Relaxed structures: PtTeS on MoTeSe

In the stack, the two sheets are strained by up to about 3% to share a cell.

The stack (Mo9Pt7S7Se9Te16), relaxed in r2SCAN+rVV10:
48
Lattice="10.1055 0 0 -5.0527 8.7516 0 0 0 23.3864" pbc="T T F"
Te 0.001 1.945 6.976
Te 3.369 1.945 6.979
Te 6.737 1.946 6.978
Te -1.684 4.863 6.978
Te 1.684 4.863 6.979
Te 5.052 4.862 6.979
Te -3.368 7.778 6.977
Te -0.001 7.779 6.978
Te 3.367 7.779 6.976
Mo 5.052 8.749 8.847
Mo 6.733 0.003 8.851
Mo -1.682 2.92 8.851
Mo 1.688 2.918 8.852
Mo 5.052 2.918 8.856
Mo 0.001 5.836 8.856
Mo 3.367 5.834 8.854
Mo 6.737 5.831 8.854
Mo -1.685 8.75 8.855
Se 0.006 1.94 10.463
Se 3.369 1.94 10.484
Se 6.742 1.952 10.477
Se -1.679 4.862 10.485
Se 1.685 4.862 10.486
Se 5.05 4.863 10.486
Se -3.375 7.773 10.476
Se -0.001 7.781 10.487
Se 3.361 7.786 10.469
S 6.079 0.997 13.767
S -0.42 2.261 13.777
S 3.2 3.508 13.761
S 6.803 4.754 13.762
S 0.309 6.003 13.759
S 3.927 7.244 13.774
S -2.568 8.513 13.767
Pt 0.311 0.17 14.946
Pt 3.918 1.42 14.948
Pt 7.527 2.67 14.947
Pt 1.032 3.923 14.946
Pt -1.854 6.421 14.943
Pt 1.752 7.67 14.945
Pt 4.642 5.17 14.95
Te 8.25 0.586 16.348
Te -1.134 4.338 16.349
Te -0.411 8.088 16.348
Te 1.753 1.838 16.351
Te 5.362 3.087 16.356
Te 2.476 5.588 16.352
Te 6.085 6.838 16.35
